Relaxed structures from a DFT study of interstitial H in amorphous In-Zn oxide (In:Zn = 2:1)

They can include metastable forms and reference structures, such as a clean host or a free molecule. Learned potentials proposed many of the starting structures, and made any amorphous part.

A periodic cell (HIn48O96Zn24, charge +1), relaxed in r2SCAN:
169
Lattice="12.9793 0 0 0 12.9793 0 0 0 12.9793" pbc="T T T"
O 10.586 5.132 0.067
In 7.432 1.539 0.24
Zn 10.416 3.234 0.385
In 4.351 7.618 0.426
O 0.405 1.714 0.504
O 2.277 6.956 0.511
In 12.546 10.97 0.488
O 4.808 5.614 0.604
In 10.341 8.6 0.608
O 10.912 12.464 0.577
Zn 7.713 6.748 0.727
Zn 7.145 9.898 0.741
O 8.996 10.39 0.782
O 5.35 1.34 0.93
O 12.117 7.207 0.866
In 2.77 4.882 0.964
O 6.352 8.153 1.006
O 4.01 9.625 1.073
O 8.676 2.899 1.182
Zn 1.95 0.505 1.269
In 5.632 12.282 1.707
O 7.731 0.09 1.776
Zn 0.86 7.223 1.836
O 0.77 11.959 1.914
In 0.432 3.198 1.953
O 9.327 7.299 1.973
O 11.418 9.861 1.955
In 2.319 10.442 1.998
O 11.365 3.724 2.149
O 3.473 12.312 2.086
In 10.859 5.823 2.19
In 9.662 11.878 2.247
H 9.312 1.836 2.365
O 2.217 2.013 2.522
O 1.098 5.222 2.499
O 7.253 5.723 2.499
O 3.899 4.092 2.647
O 6.488 10.561 2.647
Zn 8.143 4 2.691
In 4.333 2.076 2.768
In 5.249 5.601 2.811
O 3.964 7.272 2.901
In 5.117 9.031 2.877
O 1.195 8.818 2.969
O 9.604 1.41 3.214
Zn 12.887 12.799 3.471
O 5.44 0.411 3.613
O 12.795 1.852 3.599
O 11.954 6.926 3.667
In 12.103 9.044 3.684
O 11.224 11.945 3.779
In 7.499 0.868 3.903
O 9.518 5.069 3.931
In 8.338 7.042 3.892
O 3.546 10.17 3.946
O 7.195 2.951 4.033
In 10.991 2.753 4.052
O 8.533 11.855 4.069
Zn 3.45 12.365 4.052
Zn 2.645 8.162 4.246
O 6.483 8.187 4.289
In 0.463 5.686 4.477
In 7.465 10.132 4.529
O 9.183 8.898 4.619
In 1.534 2.082 4.795
O 3.69 2.164 4.846
O 1.395 12.897 4.761
O 5.462 5.078 4.872
O 11.959 4.28 5.148
O 1.682 4.231 5.381
Zn 7.299 4.307 5.412
In 10.066 12.493 5.396
In 3.753 4.157 5.643
O 1.412 7.222 5.613
O 12.042 9.373 5.694
O 10.696 1.51 5.844
O 7.704 6.255 5.848
O 3.953 8.208 5.819
In 5.622 6.931 5.947
O 8.069 0.585 6.024
In 10.296 5.134 6.018
O 3.612 12.32 6.001
In 4.075 10.271 6.097
O 6.274 10.677 6.178
Zn 4.277 1.195 6.408
In 10.124 9.107 6.475
In 1.508 12.16 6.727
Zn 0.479 8.64 6.753
O 0.817 2.209 6.935
O 8.712 3.961 6.869
O 10.196 7.012 6.876
Zn 2.804 7.083 7.016
O 1.899 10.084 6.99
O 9.946 11.17 6.955
O 4.118 5.675 7.091
Zn 6.828 12.495 7.063
Zn 12.101 1.38 7.221
Zn 0.598 4.233 7.175
In 9.109 1.966 7.254
O 3.612 2.874 7.355
Zn 8.116 7.086 7.602
O 12.609 12.518 7.586
O 5.389 0.609 7.824
O 11.741 4.709 7.861
O 6.091 7.594 7.881
O 8.496 9.085 7.98
In 6.438 9.68 8.208
O 4.398 10.402 8.252
O 0.032 7.696 8.43
O 10.826 1.861 8.642
O 2.285 12.966 8.595
In 2.102 2.113 8.682
O 6.231 3.853 8.704
O 1.828 4.799 8.678
In 11.159 6.633 8.709
In 4.102 4.386 8.814
Zn 8.032 4.453 8.841
O 7.136 11.591 8.795
O 8.051 1.312 8.912
O 2.928 7.761 8.885
In 9.186 11.138 8.861
In 2.474 9.799 9.065
In 4.232 12.351 9.153
O 8.75 6.314 9.339
In 6.098 1.912 9.42
Zn 1.356 6.525 9.383
O 10.548 8.54 9.513
In 12.588 12.29 9.608
In 11.588 3.519 9.723
O 0.596 10.412 9.738
In 4.887 7.518 9.807
O 3.816 2.417 9.98
O 0.505 2.435 10.077
O 9.321 3.69 10.133
O 10.496 12.322 10.076
O 6.445 8.815 10.235
In 8.528 8.38 10.336
In 9.49 1.449 10.399
O 4.59 5.595 10.449
In 12.332 8.93 10.402
O 11.486 5.504 10.512
O 5.466 0.191 10.631
O 3.316 11.053 10.653
O 8.505 10.488 10.782
Zn 6.949 11.883 11.005
O 0.629 7.376 11.106
In 9.305 5.449 11.388
O 3.857 8.434 11.514
O 6.323 2.617 11.623
O 0.02 12.427 11.628
O 10.943 2.244 11.744
Zn 1.899 11.833 11.707
O 8.367 0.259 11.782
In 1.539 2.583 11.89
In 5.608 4.569 11.944
In 4.417 1.552 11.981
In 9.787 11.499 12.037
O 9.182 7.551 12.129
O 11.356 9.862 12.076
Zn 4.49 10.255 12.061
Zn 1.928 8.396 12.154
O 2.582 0.615 12.305
O 7.435 5.444 12.288
In 12.536 5.875 12.298
Zn 11.969 0.845 12.572
O 3.42 3.391 12.558
O 6.03 11.227 12.725
O 0.847 4.359 12.898
O 1.468 10.155 12.903

A periodic cell (HIn48O96Zn24, charge +1), relaxed in HSE06:
169
Lattice="12.9793 0 0 0 12.9793 0 0 0 12.9793" pbc="T T T"
O 10.583 5.127 0.065
In 7.417 1.545 0.239
Zn 10.399 3.235 0.392
In 4.361 7.603 0.425
O 0.388 1.717 0.512
O 2.295 6.934 0.51
In 12.542 10.957 0.507
O 4.816 5.605 0.569
In 10.347 8.599 0.622
O 10.908 12.439 0.569
Zn 7.715 6.757 0.732
Zn 7.143 9.913 0.747
O 9.005 10.397 0.797
O 5.34 1.326 0.912
In 2.781 4.867 0.934
O 12.117 7.183 0.865
O 6.349 8.162 0.998
O 3.996 9.601 1.072
O 8.654 2.899 1.184
Zn 1.95 0.5 1.266
In 5.629 12.296 1.711
O 7.729 0.108 1.779
Zn 0.868 7.175 1.833
O 0.775 11.944 1.922
In 0.433 3.197 1.957
O 9.333 7.297 1.976
O 11.454 9.822 1.963
In 2.321 10.428 1.989
O 3.476 12.29 2.091
O 11.366 3.727 2.165
In 10.852 5.818 2.191
In 9.626 11.919 2.236
H 9.287 1.887 2.381
O 2.216 1.998 2.523
O 1.128 5.189 2.517
O 7.234 5.731 2.502
O 3.93 4.07 2.58
O 6.464 10.569 2.645
Zn 8.134 4.011 2.7
In 4.314 2.068 2.766
In 5.239 5.589 2.804
O 3.983 7.264 2.891
In 5.112 9.028 2.864
O 1.218 8.794 2.951
O 9.577 1.465 3.229
Zn 12.885 12.797 3.475
O 5.447 0.445 3.594
O 12.815 1.866 3.609
O 11.991 6.893 3.642
In 12.152 8.986 3.663
O 11.176 12.019 3.743
In 7.493 0.893 3.909
O 9.503 5.125 3.934
In 8.316 7.047 3.887
O 3.547 10.153 3.945
Zn 3.422 12.345 4.047
In 11.014 2.732 4.064
O 7.2 2.966 4.051
O 8.505 11.865 4.065
Zn 2.658 8.15 4.245
O 6.47 8.196 4.278
In 0.47 5.657 4.481
In 7.443 10.139 4.516
O 9.132 8.895 4.631
In 1.534 2.08 4.817
O 1.373 12.903 4.793
O 3.675 2.176 4.851
O 5.424 5.088 4.865
O 11.928 4.286 5.139
O 1.681 4.222 5.396
Zn 7.286 4.321 5.42
In 10.038 12.49 5.387
O 1.416 7.204 5.607
In 3.746 4.153 5.671
O 12.03 9.336 5.659
O 7.68 6.26 5.85
O 3.954 8.212 5.824
O 10.7 1.487 5.855
In 5.615 6.937 5.938
O 8.074 0.594 6.025
In 10.283 5.147 6.006
O 3.613 12.306 5.982
In 4.083 10.267 6.097
O 6.273 10.672 6.172
Zn 4.256 1.187 6.417
In 10.115 9.106 6.445
Zn 0.472 8.632 6.743
In 1.523 12.16 6.743
O 8.729 3.958 6.865
O 10.195 7.014 6.873
O 9.967 11.165 6.946
O 0.821 2.213 6.959
Zn 2.816 7.076 7.021
O 1.895 10.091 6.998
O 4.133 5.671 7.097
Zn 6.826 12.496 7.056
Zn 12.106 1.366 7.242
Zn 0.62 4.236 7.214
In 9.119 1.968 7.253
O 3.611 2.876 7.365
Zn 8.108 7.098 7.605
O 12.647 12.522 7.627
O 5.393 0.607 7.822
O 11.75 4.717 7.868
O 6.085 7.62 7.86
O 8.513 9.097 7.978
In 6.448 9.684 8.203
O 4.407 10.41 8.246
O 0.03 7.69 8.425
O 2.341 0.004 8.566
O 10.82 1.869 8.651
In 2.113 2.107 8.698
O 6.235 3.846 8.719
O 1.862 4.835 8.677
In 11.167 6.634 8.699
In 4.112 4.387 8.819
In 9.184 11.12 8.847
O 7.153 11.589 8.781
O 8.055 1.354 8.917
Zn 8.042 4.442 8.851
O 2.938 7.785 8.889
In 2.477 9.811 9.056
In 4.252 12.345 9.154
O 8.74 6.319 9.34
In 6.09 1.912 9.413
Zn 1.363 6.548 9.396
O 10.558 8.513 9.536
In 12.549 12.226 9.619
In 11.58 3.53 9.714
O 0.59 10.379 9.742
In 4.892 7.53 9.799
O 3.831 2.426 9.969
O 0.522 2.494 10.077
O 9.339 3.704 10.149
O 10.479 12.297 10.065
O 6.464 8.8 10.208
In 8.539 8.38 10.342
In 9.487 1.458 10.401
O 4.638 5.605 10.428
In 12.328 8.912 10.424
O 11.493 5.509 10.509
O 5.463 0.205 10.626
O 3.312 11.048 10.641
O 8.51 10.487 10.778
Zn 6.955 11.904 11.022
O 0.624 7.378 11.123
In 9.325 5.47 11.383
O 3.874 8.421 11.522
O 6.306 2.633 11.638
O 0.014 12.421 11.612
Zn 1.895 11.835 11.701
O 8.37 0.271 11.788
O 10.926 2.224 11.754
In 1.504 2.582 11.905
In 5.659 4.598 11.919
In 4.4 1.576 11.973
In 9.787 11.483 12.034
O 9.202 7.567 12.128
O 11.361 9.86 12.089
Zn 4.48 10.25 12.07
Zn 1.939 8.387 12.169
O 2.576 0.618 12.301
O 7.467 5.461 12.28
In 12.525 5.863 12.299
O 3.367 3.375 12.54
Zn 11.964 0.829 12.573
O 6.021 11.232 12.73
O 0.83 4.362 12.913
O 1.462 10.156 12.909

A periodic cell (HIn48O96Zn24, charge -1), relaxed in r2SCAN:
169
Lattice="12.9793 0 0 0 12.9793 0 0 0 12.9793" pbc="T T T"
O 10.578 5.201 0.053
In 7.336 1.657 0.279
Zn 10.471 3.275 0.342
H 5.328 0.726 0.437
O 0.478 1.862 0.406
In 10.295 8.64 0.538
In 12.538 11.005 0.454
O 10.934 12.524 0.513
In 4.226 7.653 0.586
O 4.622 5.647 0.734
O 2.113 7.088 0.744
O 12.037 7.304 0.748
O 8.965 10.463 0.714
Zn 7.647 6.755 0.815
Zn 7.141 9.864 0.778
O 8.715 2.989 0.904
In 2.595 4.951 1.122
O 6.284 8.155 1.07
O 3.986 9.693 1.125
Zn 1.969 0.58 1.246
O 6.03 2.999 1.637
O 7.654 0.125 1.701
In 5.629 12.269 1.748
O 9.264 7.374 1.918
Zn 0.597 7.514 1.941
O 11.408 9.874 1.865
O 0.76 12.059 1.87
In 0.297 3.086 2.036
In 2.309 10.536 2.046
O 11.245 3.72 2.153
In 10.831 5.893 2.207
In 9.65 11.997 2.179
O 3.495 12.386 2.152
Zn 7.754 3.842 2.318
O 0.879 5.061 2.446
O 2.208 2.032 2.561
O 7.25 5.713 2.59
In 4.335 2.341 2.737
O 6.483 10.569 2.66
In 5.232 5.57 2.853
In 5.115 9.054 2.943
O 3.609 4.332 3.023
O 3.967 7.305 2.966
O 1.133 9.067 3.088
O 9.826 0.848 3.34
O 5.54 0.649 3.484
O 12.18 7.108 3.459
Zn 12.864 12.765 3.493
O 12.668 1.78 3.627
In 7.658 0.946 3.775
In 11.97 9.378 3.787
In 10.677 2.659 3.94
In 8.383 7.105 3.934
O 11.432 11.569 3.944
O 3.559 10.192 3.96
O 8.542 11.762 4.009
O 8.258 3.019 4.093
O 9.732 5.519 4.058
Zn 3.429 12.538 4.085
Zn 2.58 8.178 4.245
O 6.507 8.182 4.314
In 0.389 5.644 4.433
In 7.505 10.1 4.544
O 9.252 8.93 4.717
In 1.443 2.103 4.801
O 1.402 12.911 4.779
O 3.639 2.123 4.851
O 5.609 4.877 4.889
O 11.906 4.165 5.016
Zn 7.527 4.368 5.302
In 10.083 12.5 5.26
O 1.637 4.236 5.406
In 3.734 4.139 5.558
O 1.408 7.162 5.608
O 3.956 8.151 5.805
O 11.981 9.328 5.843
O 10.674 1.478 5.876
O 7.675 6.274 5.887
O 7.943 0.631 5.952
In 10.405 5.13 6.05
In 5.622 6.845 5.969
In 4.04 10.239 6.049
O 3.652 12.332 6.003
O 6.222 10.632 6.115
Zn 4.24 1.24 6.448
Zn 0.485 8.576 6.734
In 10.087 9.165 6.666
In 1.514 12.145 6.731
O 0.796 2.204 6.937
O 8.772 3.991 6.941
O 10.196 6.997 6.936
Zn 6.691 12.454 6.861
O 4.116 5.6 7.042
Zn 2.821 7.038 7.026
O 1.885 10.064 6.959
O 9.78 11.294 6.97
Zn 12.062 1.411 7.234
In 9.078 1.96 7.183
Zn 0.695 4.256 7.21
O 3.557 2.87 7.406
Zn 8.119 7.027 7.624
O 12.635 12.558 7.614
O 5.402 0.665 7.812
O 11.838 4.727 7.834
O 6.025 7.512 7.936
O 8.412 8.998 7.983
In 6.394 9.604 8.183
O 4.357 10.326 8.184
O 0.085 7.699 8.451
O 10.786 1.964 8.627
O 2.364 12.915 8.572
In 2.046 2.032 8.675
O 6.237 3.696 8.676
O 1.866 4.844 8.714
In 11.21 6.626 8.713
O 6.888 11.579 8.668
Zn 7.993 4.477 8.844
In 8.962 11.714 8.815
O 8.215 1.014 8.879
In 4.101 4.338 8.851
O 2.977 7.724 8.908
In 2.469 9.751 9.044
In 4.333 12.249 9.066
In 6.303 1.792 9.421
O 8.681 6.298 9.39
Zn 1.39 6.546 9.438
O 10.58 8.544 9.426
In 12.594 12.315 9.624
In 11.641 3.531 9.727
O 0.621 10.437 9.732
In 4.922 7.433 9.916
O 0.466 2.382 10.059
O 10.519 12.467 10.1
O 3.414 2.538 10.226
O 9.187 3.677 10.208
In 8.555 8.511 10.232
O 6.413 8.841 10.256
In 12.327 8.966 10.369
In 9.526 1.547 10.471
O 4.671 5.476 10.515
O 11.452 5.492 10.491
O 5.459 0.181 10.567
O 8.479 10.658 10.634
O 3.365 10.995 10.62
O 0.62 7.424 11.106
Zn 6.911 11.896 11.155
In 9.19 5.489 11.432
O 6.226 2.566 11.58
O 3.817 8.342 11.602
O 0.059 12.426 11.627
O 11.054 2.323 11.701
Zn 1.943 11.79 11.682
O 8.32 0.335 11.776
In 1.689 2.716 11.789
In 4.38 1.474 11.928
O 9.136 7.632 12.031
O 11.325 9.93 11.999
Zn 4.496 10.168 12.048
In 9.777 11.559 11.984
In 5.506 4.459 12.234
Zn 1.866 8.392 12.239
O 2.58 0.553 12.324
In 12.513 5.909 12.278
O 7.326 5.464 12.391
Zn 12.065 0.898 12.522
O 1.018 4.53 12.638
O 6.01 11.146 12.734
O 3.526 3.273 12.901
O 1.462 10.184 12.919

A periodic cell (HIn48O96Zn24, charge -1), relaxed in HSE06:
169
Lattice="12.9793 0 0 0 12.9793 0 0 0 12.9793" pbc="T T T"
O 10.566 5.193 0.046
In 7.306 1.684 0.266
Zn 10.452 3.274 0.339
H 5.318 0.734 0.427
O 0.478 1.886 0.394
In 12.526 11.003 0.485
O 10.922 12.513 0.499
In 4.228 7.649 0.591
In 10.293 8.639 0.565
O 4.621 5.648 0.717
O 12.021 7.292 0.735
O 8.957 10.476 0.703
Zn 7.646 6.762 0.807
O 2.121 7.09 0.762
Zn 7.123 9.876 0.762
O 8.706 2.963 0.913
In 2.597 4.954 1.113
O 6.278 8.163 1.064
O 3.974 9.681 1.124
Zn 1.982 0.585 1.238
O 7.628 0.16 1.702
O 6.025 2.969 1.658
In 5.614 12.285 1.75
O 9.271 7.364 1.931
Zn 0.583 7.517 1.929
O 11.427 9.854 1.881
O 0.77 12.061 1.867
In 0.301 3.071 2.041
In 2.314 10.533 2.042
In 9.526 12.085 2.088
O 11.248 3.717 2.161
In 10.827 5.889 2.221
O 3.501 12.363 2.157
Zn 7.741 3.835 2.317
O 0.902 5.016 2.453
O 2.226 2.017 2.566
O 7.237 5.71 2.589
O 6.467 10.585 2.65
In 4.338 2.35 2.755
In 5.225 5.575 2.845
In 5.116 9.057 2.93
O 3.62 4.332 2.989
O 3.985 7.307 2.958
O 1.143 9.075 3.08
O 9.838 0.838 3.334
O 12.21 7.078 3.436
O 5.544 0.651 3.487
Zn 12.909 12.774 3.51
O 12.691 1.794 3.641
In 7.655 0.962 3.795
In 12.031 9.408 3.791
In 10.7 2.644 3.943
In 8.362 7.102 3.931
O 3.568 10.169 3.964
O 8.577 11.745 3.972
O 8.256 3.014 4.093
O 9.726 5.544 4.074
O 11.57 11.544 4.075
Zn 3.436 12.553 4.087
Zn 2.598 8.179 4.248
O 6.499 8.191 4.296
In 0.397 5.628 4.422
In 7.492 10.114 4.521
O 9.189 8.917 4.731
In 1.46 2.124 4.813
O 1.442 12.951 4.806
O 3.651 2.149 4.863
O 5.592 4.893 4.882
O 11.885 4.181 5.017
In 10.115 12.466 5.225
Zn 7.52 4.373 5.302
O 1.649 4.239 5.403
In 3.742 4.144 5.584
O 1.423 7.149 5.598
O 3.967 8.156 5.817
O 11.952 9.215 5.824
O 7.943 0.625 5.936
O 10.671 1.444 5.867
O 7.663 6.278 5.895
In 5.628 6.857 5.963
In 4.062 10.237 6.047
O 3.673 12.318 5.998
In 10.392 5.135 6.056
O 6.238 10.626 6.108
Zn 4.221 1.236 6.467
In 10.06 9.142 6.625
Zn 0.491 8.564 6.73
In 1.538 12.151 6.731
O 0.793 2.22 6.945
O 8.775 3.968 6.936
O 9.799 11.273 6.948
Zn 6.696 12.454 6.864
O 4.145 5.599 7.048
Zn 2.838 7.027 7.029
O 10.169 6.981 6.977
O 1.885 10.077 6.959
Zn 12.065 1.4 7.232
In 9.086 1.939 7.169
Zn 0.7 4.265 7.226
O 3.547 2.873 7.417
Zn 8.113 7.038 7.646
O 12.676 12.566 7.633
O 5.404 0.655 7.815
O 11.832 4.732 7.836
O 6.028 7.546 7.917
O 8.443 9.025 8.021
In 6.407 9.612 8.187
O 4.368 10.344 8.181
O 0.091 7.7 8.454
O 2.398 12.941 8.543
O 10.785 1.959 8.625
In 2.032 2.036 8.682
O 6.221 3.682 8.7
O 1.895 4.894 8.687
In 11.248 6.627 8.71
O 6.918 11.576 8.66
In 4.097 4.339 8.85
In 8.977 11.628 8.796
O 8.21 1.039 8.869
Zn 7.988 4.456 8.854
O 2.988 7.755 8.908
In 2.47 9.769 9.027
In 4.333 12.254 9.065
In 6.303 1.781 9.409
O 8.599 6.294 9.43
Zn 1.407 6.574 9.454
O 10.582 8.47 9.52
In 12.562 12.252 9.614
In 11.61 3.533 9.724
O 0.605 10.403 9.721
In 4.919 7.449 9.904
O 0.472 2.464 10.056
O 10.502 12.426 10.068
O 3.389 2.553 10.222
O 9.201 3.675 10.213
O 6.413 8.834 10.242
In 8.543 8.487 10.261
In 12.326 8.951 10.407
In 9.519 1.533 10.453
O 4.681 5.496 10.488
O 11.45 5.488 10.486
O 5.449 0.195 10.558
O 8.479 10.642 10.641
O 3.347 10.997 10.606
O 0.617 7.425 11.123
Zn 6.92 11.92 11.169
In 9.175 5.491 11.432
O 6.197 2.579 11.584
O 3.826 8.335 11.613
O 0.045 12.421 11.599
O 11.03 2.296 11.695
Zn 1.929 11.795 11.685
O 8.324 0.342 11.779
In 1.68 2.758 11.783
In 4.359 1.495 11.911
O 11.33 9.931 12.023
Zn 4.479 10.171 12.049
In 9.792 11.537 11.961
O 9.101 7.636 12.075
In 5.495 4.486 12.198
O 2.583 0.555 12.321
In 12.491 5.9 12.274
Zn 1.873 8.389 12.256
O 7.325 5.442 12.398
Zn 12.078 0.896 12.505
O 1.022 4.565 12.626
O 5.994 11.16 12.731
O 3.512 3.295 12.87
O 1.446 10.191 12.927

A periodic cell (In48O96Zn24), relaxed in r2SCAN:
168
Lattice="12.9793 0 0 0 12.9793 0 0 0 12.9793" pbc="T T T"
O 10.565 5.229 0.062
In 7.392 1.674 0.222
O 0.66 1.879 0.298
Zn 10.482 3.288 0.325
In 12.599 11.007 0.431
O 11.023 12.533 0.501
In 4.251 7.673 0.605
In 10.281 8.666 0.551
O 8.979 10.491 0.735
O 4.633 5.658 0.777
Zn 7.647 6.765 0.821
O 2.136 7.109 0.773
O 12.025 7.366 0.775
Zn 7.146 9.919 0.821
O 8.714 3.034 0.878
O 6.305 8.184 1.08
In 2.609 4.992 1.176
O 4.015 9.72 1.16
Zn 2.026 0.585 1.278
O 5.971 2.916 1.527
O 7.441 0.168 1.627
In 5.572 12.222 1.845
O 9.263 7.382 1.93
O 11.359 9.969 1.91
O 0.792 12.064 1.883
In 0.334 3.077 1.972
Zn 0.61 7.511 1.952
O 11.284 3.71 2.115
In 2.332 10.539 2.099
In 10.825 5.889 2.21
Zn 7.712 3.817 2.296
In 9.95 11.812 2.276
O 3.52 12.385 2.287
O 0.902 5.048 2.478
O 2.222 2.047 2.579
O 7.245 5.687 2.582
O 6.485 10.55 2.711
In 4.349 2.342 2.785
In 5.234 5.606 2.905
O 3.957 7.299 2.982
In 5.127 9.029 2.981
O 3.64 4.325 3.06
O 1.104 9.075 3.092
O 9.834 0.812 3.244
O 12.178 7.097 3.464
Zn 12.914 12.763 3.515
O 5.542 0.671 3.566
O 12.681 1.773 3.569
In 7.694 0.894 3.7
In 11.99 9.343 3.809
In 10.689 2.626 3.885
In 8.394 7.091 3.945
O 8.59 11.726 3.947
O 8.249 2.983 4.05
O 9.729 5.493 4.05
O 3.532 10.1 3.984
O 11.468 11.581 4
Zn 3.44 12.679 4.178
Zn 2.582 8.185 4.273
O 6.527 8.153 4.33
In 0.39 5.638 4.448
In 7.536 10.084 4.555
O 9.282 8.92 4.719
In 1.403 2.142 4.807
O 1.41 12.948 4.824
O 3.605 2.094 4.886
O 5.625 4.85 4.913
O 11.908 4.141 4.993
Zn 7.55 4.342 5.28
In 10.053 12.493 5.286
O 1.647 4.251 5.434
In 3.742 4.125 5.574
O 1.418 7.164 5.618
O 10.69 1.469 5.835
O 3.99 8.13 5.839
O 8 0.575 5.92
O 7.693 6.249 5.893
O 11.992 9.324 5.861
In 10.417 5.112 6.042
In 5.645 6.822 6.004
In 4.055 10.226 6.047
O 6.244 10.62 6.112
O 3.661 12.318 6.057
Zn 4.251 1.245 6.488
In 10.098 9.158 6.681
Zn 0.498 8.573 6.751
In 1.528 12.128 6.754
O 0.772 2.231 6.933
O 8.776 3.968 6.933
O 10.196 6.988 6.925
Zn 6.723 12.432 6.856
Zn 2.837 7.036 7.041
O 1.899 10.051 6.968
O 9.79 11.282 6.992
O 4.124 5.584 7.058
Zn 12.061 1.393 7.219
In 9.093 1.94 7.156
Zn 0.705 4.28 7.239
O 3.567 2.866 7.441
Zn 8.133 7.016 7.63
O 12.659 12.565 7.638
O 5.446 0.656 7.809
O 11.836 4.747 7.822
O 6.05 7.483 7.972
O 8.417 8.99 7.992
In 6.401 9.588 8.189
O 4.376 10.307 8.173
O 0.084 7.697 8.464
In 2.008 2.021 8.649
O 10.79 1.968 8.601
O 2.384 12.919 8.596
O 6.251 3.676 8.733
In 11.2 6.645 8.708
O 6.897 11.567 8.682
Zn 8.014 4.464 8.839
O 1.873 4.848 8.752
In 8.979 11.701 8.841
O 8.258 0.985 8.867
In 4.114 4.351 8.859
O 2.995 7.708 8.93
In 2.492 9.734 9.049
In 4.367 12.226 9.052
In 6.361 1.756 9.416
O 8.702 6.284 9.392
O 10.578 8.569 9.423
Zn 1.392 6.558 9.451
In 12.647 12.295 9.646
In 11.597 3.569 9.694
O 0.642 10.417 9.733
O 0.435 2.462 10.027
In 4.94 7.426 9.951
O 10.568 12.457 10.123
O 3.299 2.555 10.241
O 9.214 3.662 10.214
In 8.56 8.526 10.244
O 6.425 8.849 10.273
In 12.328 8.973 10.369
In 9.593 1.524 10.451
O 4.666 5.462 10.545
O 11.435 5.519 10.49
O 5.456 0.196 10.574
O 3.407 10.966 10.595
O 8.488 10.677 10.671
O 0.622 7.439 11.118
Zn 6.912 11.898 11.175
In 9.179 5.498 11.431
O 6.159 2.524 11.62
O 3.841 8.354 11.629
O 0.208 12.462 11.626
O 8.344 0.352 11.749
O 11.089 2.312 11.721
In 1.641 2.989 11.687
Zn 2.047 11.752 11.731
In 4.289 1.537 11.834
O 9.143 7.641 12.036
O 11.348 9.943 12.018
In 9.791 11.589 12.02
Zn 4.499 10.203 12.088
Zn 1.888 8.381 12.245
In 5.502 4.458 12.282
In 12.456 5.986 12.279
O 7.318 5.468 12.393
Zn 12.167 0.918 12.508
O 3.017 0.201 12.627
O 0.96 4.634 12.714
O 5.987 11.235 12.791
O 3.473 3.325 12.854
O 1.498 10.162 12.95
